Relaxed structures: V6GeSb

In V6GeSb, one Sb atom in 4 was replaced by Si or P. All runs used one cell of 32 atoms, in which the atoms and the lattice relaxed.

V6GeSb (Pm-3), relaxed in r2SCAN+SOC (our DFT code):
{"group": "Pm-3", "cell": {"a": 4.826}, "sites": [["Ge", "1a", 0, 0, 0], ["Sb", "1b", 0.5, 0.5, 0.5], ["V", "6f", 0, 0.5, 0.2404]]}

V6GeSb (Pm-3), relaxed in MS-B86bl (VASP):
{"group": "Pm-3", "cell": {"a": 4.832}, "sites": [["Ge", "1a", 0, 0, 0], ["Sb", "1b", 0.5, 0.5, 0.5], ["V", "6f", 0, 0.5, 0.2432]]}

V6GeSb (Pm-3), relaxed in HSE06 (our DFT code):
{"group": "Pm-3", "cell": {"a": 4.802}, "sites": [["Ge", "1a", 0, 0, 0], ["Sb", "1b", 0.5, 0.5, 0.5], ["V", "6f", 0, 0.5, 0.2437]]}

Si substituting for Sb in V6GeSb (Pm-3), 1 in 4, relaxed in r2SCAN (our DFT code):
{"group": "Im-3", "cell": {"a": 9.594}, "sites": [["Ge", "8c", 0.25, 0.25, 0.25], ["Sb", "6b", 0, 0, 0.5], ["Si", "2a", 0, 0, 0], ["V", "24g", 0, 0.1255, 0.2416], ["V", "24g", 0, 0.3709, 0.2499]]}

Si substituting for Sb in V6GeSb (Pm-3), 1 in 4, relaxed in PBEsol (our DFT code):
{"group": "Im-3", "cell": {"a": 9.529}, "sites": [["Ge", "8c", 0.25, 0.25, 0.25], ["Sb", "6b", 0, 0, 0.5], ["Si", "2a", 0, 0, 0], ["V", "24g", 0, 0.1268, 0.2419], ["V", "24g", 0, 0.3693, 0.2499]]}

Si substituting for Sb in V6GeSb (Pm-3), 1 in 4, relaxed in r2SCAN+SOC (our DFT code):
{"group": "Im-3", "cell": {"a": 9.594}, "sites": [["Ge", "8c", 0.25, 0.25, 0.25], ["Sb", "6b", 0, 0, 0.5], ["Si", "2a", 0, 0, 0], ["V", "24g", 0, 0.1255, 0.2417], ["V", "24g", 0, 0.3707, 0.2499]]}

Si substituting for Sb in V6GeSb (Pm-3), 1 in 4, relaxed in MS-B86bl (VASP):
{"group": "Im-3", "cell": {"a": 9.615}, "sites": [["Ge", "8c", 0.25, 0.25, 0.25], ["Sb", "6b", 0, 0, 0.5], ["Si", "2a", 0, 0, 0], ["V", "24g", 0, 0.125, 0.242], ["V", "24g", 0, 0.371, 0.2499]]}

Si substituting for Sb in V6GeSb (Pm-3), 1 in 4, relaxed in HSE06 (our DFT code):
{"group": "Im-3", "cell": {"a": 9.546}, "sites": [["Ge", "8c", 0.25, 0.25, 0.25], ["Sb", "6b", 0, 0, 0.5], ["Si", "2a", 0, 0, 0], ["V", "24g", 0, 0.1255, 0.2417], ["V", "24g", 0, 0.3714, 0.2498]]}

P substituting for Sb in V6GeSb (Pm-3), 1 in 4, relaxed in r2SCAN (our DFT code):
{"group": "Im-3", "cell": {"a": 9.575}, "sites": [["Ge", "8c", 0.25, 0.25, 0.25], ["P", "2a", 0, 0, 0], ["Sb", "6b", 0, 0, 0.5], ["V", "24g", 0, 0.1249, 0.2402], ["V", "24g", 0, 0.3711, 0.25]]}

P substituting for Sb in V6GeSb (Pm-3), 1 in 4, relaxed in PBEsol (our DFT code):
{"group": "Im-3", "cell": {"a": 9.51}, "sites": [["Ge", "8c", 0.25, 0.25, 0.25], ["P", "2a", 0, 0, 0], ["Sb", "6b", 0, 0, 0.5], ["V", "24g", 0, 0.1258, 0.24], ["V", "24g", 0, 0.3701, 0.25]]}

P substituting for Sb in V6GeSb (Pm-3), 1 in 4, relaxed in r2SCAN+SOC (our DFT code):
{"group": "Im-3", "cell": {"a": 9.575}, "sites": [["Ge", "8c", 0.25, 0.25, 0.25], ["P", "2a", 0, 0, 0], ["Sb", "6b", 0, 0, 0.5], ["V", "24g", 0, 0.125, 0.2403], ["V", "24g", 0, 0.3709, 0.25]]}

P substituting for Sb in V6GeSb (Pm-3), 1 in 4, relaxed in MS-B86bl (VASP):
{"group": "Im-3", "cell": {"a": 9.594}, "sites": [["Ge", "8c", 0.25, 0.25, 0.25], ["P", "2a", 0, 0, 0], ["Sb", "6b", 0, 0, 0.5], ["V", "24g", 0, 0.1245, 0.2408], ["V", "24g", 0, 0.371, 0.25]]}
